Relaxed surfaces of Co5Ir3P4 (P-4m2)

Miller indices refer to the conventional cell with roughly a = 3.8 Å, c = 10.6 Å. A slab's termination, or an adsorbate's site, needn't be the most stable one. Unless it was free, the lattice is the bulk crystal's, which may come from another functional.

A (001) slab (10 Co, 6 Ir and 8 P atoms), relaxed in RPBE with the first 10 atoms held:
24
Lattice="5.3709 0 0 0 5.3709 0 0 0 25.051" pbc="T T F"
Co 0 0 11.163
Co 2.685 0 11.163
Co 0 2.685 11.163
Co 2.685 2.685 11.163
P 1.343 1.343 12.423
P 4.028 4.028 12.423
Ir 0 0 13.816
Co 2.685 0 13.778
Co 0 2.685 13.778
Ir 2.685 2.685 13.816
P 4.028 4.028 7.461
Ir 0.111 0.111 8.53
Ir 2.575 2.575 8.53
Co 5.337 2.719 8.635
Co 2.719 5.337 8.635
P 4.028 1.343 9.902
P 1.343 4.028 9.902
P 4.028 1.343 15.177
P 1.343 4.028 15.177
Co 0.015 0.015 16.48
Co 2.67 2.67 16.48
Ir 5.283 2.774 16.502
Ir 2.774 5.283 16.502
P 1.343 1.343 17.61

A (001) slab with N added as an adsorbate (10 Co, 6 Ir, 1 N and 8 P atoms), relaxed in RPBE with the first 17 atoms held:
25
Lattice="5.3709 0 0 0 5.3709 0 0 0 25.051" pbc="T T F"
P 4.028 4.028 6.211
Ir 0.111 0.111 7.28
Ir 2.575 2.575 7.28
Co 5.337 2.719 7.385
Co 2.719 5.337 7.385
P 4.028 1.343 8.652
P 1.343 4.028 8.652
Co 0 0 9.913
Co 2.685 0 9.913
Co 0 2.685 9.913
Co 2.685 2.685 9.913
P 1.343 1.343 11.173
P 4.028 4.028 11.173
Co 2.685 0 12.528
Co 0 2.685 12.528
Ir 0 0 12.566
Ir 2.685 2.685 12.566
P 4.028 1.343 13.878
P 1.343 4.028 13.878
Co 2.741 2.741 15.345
Ir 5.364 2.693 15.283
Co 5.316 5.316 15.345
Ir 2.693 5.364 15.283
N 4.028 4.028 15.981
P 1.343 1.343 16.538

A (001) slab with N added as an adsorbate (10 Co, 6 Ir, 1 N and 8 P atoms), relaxed in RPBE with the first 17 atoms held:
25
Lattice="5.3709 0 0 0 5.3709 0 0 0 25.051" pbc="T T F"
P 1.343 1.343 6.191
Co 0.015 0.015 7.321
Co 2.67 2.67 7.321
Ir 5.283 2.774 7.299
Ir 2.774 5.283 7.299
P 4.028 1.343 8.624
P 1.343 4.028 8.624
Ir 0 0 9.985
Co 2.685 0 10.023
Co 0 2.685 10.023
Ir 2.685 2.685 9.985
P 1.343 1.343 11.378
P 4.028 4.028 11.378
Co 0 0 12.638
Co 2.685 0 12.638
Co 0 2.685 12.638
Co 2.685 2.685 12.638
P 4.028 1.343 13.856
P 1.343 4.029 13.857
Ir 0.016 0.017 15.298
Co 2.639 0.046 15.301
Co 0.046 2.64 15.301
Ir 2.669 2.669 15.298
N 1.342 1.343 15.982
P 4.027 4.029 16.524

A (001) slab with O added as an adsorbate (10 Co, 6 Ir, 1 O and 8 P atoms), relaxed in RPBE with the first 17 atoms held:
25
Lattice="5.3709 0 0 0 5.3709 0 0 0 25.051" pbc="T T F"
P 4.028 4.028 6.211
Ir 0.111 0.111 7.28
Ir 2.575 2.575 7.28
Co 5.337 2.719 7.385
Co 2.719 5.337 7.385
P 4.028 1.343 8.652
P 1.343 4.028 8.652
Co 0 0 9.913
Co 2.685 0 9.913
Co 0 2.685 9.913
Co 2.685 2.685 9.913
P 1.343 1.343 11.173
P 4.028 4.028 11.173
Co 2.685 0 12.528
Co 0 2.685 12.528
Ir 0 0 12.566
Ir 2.685 2.685 12.566
P 4.028 1.343 13.928
P 1.343 4.029 13.929
Co 0.013 0.012 15.224
Co 2.673 2.672 15.223
Ir 5.273 2.784 15.252
Ir 2.785 5.272 15.251
P 1.343 1.342 16.408
O 1.344 1.344 17.912

A (001) slab with O added as an adsorbate (10 Co, 6 Ir, 1 O and 8 P atoms), relaxed in RPBE with the first 17 atoms held:
25
Lattice="5.3709 0 0 0 5.3709 0 0 0 25.051" pbc="T T F"
P 1.343 1.343 6.191
Co 0.015 0.015 7.321
Co 2.67 2.67 7.321
Ir 5.283 2.774 7.299
Ir 2.774 5.283 7.299
P 4.028 1.343 8.624
P 1.343 4.028 8.624
Ir 0 0 9.985
Co 2.685 0 10.023
Co 0 2.685 10.023
Ir 2.685 2.685 9.985
P 1.343 1.343 11.378
P 4.028 4.028 11.378
Co 0 0 12.638
Co 2.685 0 12.638
Co 0 2.685 12.638
Co 2.685 2.685 12.638
P 4.028 1.343 13.9
P 1.342 4.027 13.9
Co 5.339 2.717 15.164
Co 2.717 5.337 15.16
Ir 0.123 0.124 15.267
Ir 2.561 2.561 15.268
P 4.028 4.027 16.387
O 4.022 4.031 17.891

A (001) slab with O added as an adsorbate (10 Co, 6 Ir, 1 O and 8 P atoms), relaxed in RPBE with the first 17 atoms held:
25
Lattice="5.3709 0 0 0 5.3709 0 0 0 25.051" pbc="T T F"
P 1.343 1.343 6.191
Co 0.015 0.015 7.321
Co 2.67 2.67 7.321
Ir 5.283 2.774 7.299
Ir 2.774 5.283 7.299
P 4.028 1.343 8.624
P 1.343 4.028 8.624
Ir 0 0 9.985
Co 2.685 0 10.023
Co 0 2.685 10.023
Ir 2.685 2.685 9.985
P 1.343 1.343 11.378
P 4.028 4.028 11.378
Co 0 0 12.638
Co 2.685 0 12.638
Co 0 2.685 12.638
Co 2.685 2.685 12.638
P 4.029 1.351 13.879
P 1.335 4.028 13.879
Co 5.262 2.794 15.122
Co 2.713 5.344 15.233
Ir 0.09 0.147 15.344
Ir 2.538 2.596 15.344
O 1.663 1.022 16.398
P 4.03 4.026 16.413
